Relaxed structures: IrCuGaAl

In IrCuGaAl, every Ir atom was replaced by Zn or Au. Each began in the structure of IrCuGaAl, and the atoms and the lattice relaxed within its symmetry.

IrCuGaAl (Cmme), relaxed in PBEsol (our DFT code):
{"group": "Cmme", "cell": {"a": 5.032, "b": 8.101, "c": 5.224}, "sites": [["Al", "4g", 0, 0.25, 0.1701], ["Cu", "4a", 0.25, 0, 0], ["Ga", "4b", 0.25, 0, 0.5], ["Ir", "4g", 0, 0.25, 0.6854]]}

IrCuGaAl (Cmme), relaxed in optB88-vdW (VASP):
{"group": "Cmme", "cell": {"a": 5.079, "b": 8.224, "c": 5.288}, "sites": [["Al", "4g", 0, 0.25, 0.1682], ["Cu", "4a", 0.25, 0, 0], ["Ga", "4b", 0.25, 0, 0.5], ["Ir", "4g", 0, 0.25, 0.6861]]}

IrCuGaAl (Cmme), relaxed in r2SCAN+SOC (our DFT code):
{"group": "Cmme", "cell": {"a": 5.034, "b": 8.121, "c": 5.241}, "sites": [["Al", "4g", 0, 0.25, 0.1689], ["Cu", "4a", 0.25, 0, 0], ["Ga", "4b", 0.25, 0, 0.5], ["Ir", "4g", 0, 0.25, 0.685]]}

ZnCuGaAl (Cmme), relaxed in PBEsol (our DFT code):
{"group": "Cmme", "cell": {"a": 5.69, "b": 7.566, "c": 5.304}, "sites": [["Al", "4g", 0, 0.25, 0.2329], ["Cu", "4a", 0.25, 0, 0], ["Ga", "4b", 0.25, 0, 0.5], ["Zn", "4g", 0, 0.25, 0.7527]]}

ZnCuGaAl (Cmme), relaxed in optB88-vdW (VASP):
{"group": "Cmme", "cell": {"a": 5.817, "b": 7.705, "c": 5.385}, "sites": [["Al", "4g", 0, 0.25, 0.2345], ["Cu", "4a", 0.25, 0, 0], ["Ga", "4b", 0.25, 0, 0.5], ["Zn", "4g", 0, 0.25, 0.7553]]}

ZnCuGaAl (Cmme), relaxed in r2SCAN+SOC (our DFT code):
{"group": "Cmme", "cell": {"a": 5.723, "b": 7.586, "c": 5.292}, "sites": [["Al", "4g", 0, 0.25, 0.2357], ["Cu", "4a", 0.25, 0, 0], ["Ga", "4b", 0.25, 0, 0.5], ["Zn", "4g", 0, 0.25, 0.7539]]}

AuCuGaAl (Cmme), relaxed in PBEsol (our DFT code):
{"group": "Cmme", "cell": {"a": 5.133, "b": 7.172, "c": 6.724}, "sites": [["Al", "4g", 0, 0.25, 0.1739], ["Au", "4g", 0, 0.25, 0.7496], ["Cu", "4a", 0.25, 0, 0], ["Ga", "4b", 0.25, 0, 0.5]]}

AuCuGaAl (Cmme), relaxed in optB88-vdW (VASP):
{"group": "Cmme", "cell": {"a": 5.138, "b": 7.374, "c": 6.961}, "sites": [["Al", "4g", 0, 0.25, 0.1664], ["Au", "4g", 0, 0.25, 0.7493], ["Cu", "4a", 0.25, 0, 0], ["Ga", "4b", 0.25, 0, 0.5]]}

AuCuGaAl (Cmme), relaxed in r2SCAN+SOC (our DFT code):
{"group": "Cmme", "cell": {"a": 5.05, "b": 7.381, "c": 6.751}, "sites": [["Al", "4g", 0, 0.25, 0.1612], ["Au", "4g", 0, 0.25, 0.7463], ["Cu", "4a", 0.25, 0, 0], ["Ga", "4b", 0.25, 0, 0.5]]}

AuCuGaAl (Cmme), held on the lattice of IrCuGaAl, relaxed in r2SCAN (our DFT code):
{"group": "Cmme", "cell": {"a": 5.034, "b": 8.126, "c": 5.237}, "sites": [["Al", "4g", 0, 0.25, 0.2194], ["Au", "4g", 0, 0.25, 0.7432], ["Cu", "4a", 0.25, 0, 0], ["Ga", "4b", 0.25, 0, 0.5]]}

AuCuGaAl (Cmme), held on the lattice of IrCuGaAl, relaxed in PBEsol (our DFT code):
{"group": "Cmme", "cell": {"a": 5.032, "b": 8.101, "c": 5.224}, "sites": [["Al", "4g", 0, 0.25, 0.2176], ["Au", "4g", 0, 0.25, 0.7417], ["Cu", "4a", 0.25, 0, 0], ["Ga", "4b", 0.25, 0, 0.5]]}

AuCuGaAl (Cmme), held on the lattice of IrCuGaAl, relaxed in optB88-vdW (VASP):
{"group": "Cmme", "cell": {"a": 5.079, "b": 8.224, "c": 5.288}, "sites": [["Al", "4g", 0, 0.25, 0.2187], ["Au", "4g", 0, 0.25, 0.7452], ["Cu", "4a", 0.25, 0, 0], ["Ga", "4b", 0.25, 0, 0.5]]}

AuCuGaAl (Cmme), held on the lattice of IrCuGaAl, relaxed in r2SCAN+SOC (our DFT code):
{"group": "Cmme", "cell": {"a": 5.034, "b": 8.121, "c": 5.241}, "sites": [["Al", "4g", 0, 0.25, 0.2187], ["Au", "4g", 0, 0.25, 0.7428], ["Cu", "4a", 0.25, 0, 0], ["Ga", "4b", 0.25, 0, 0.5]]}
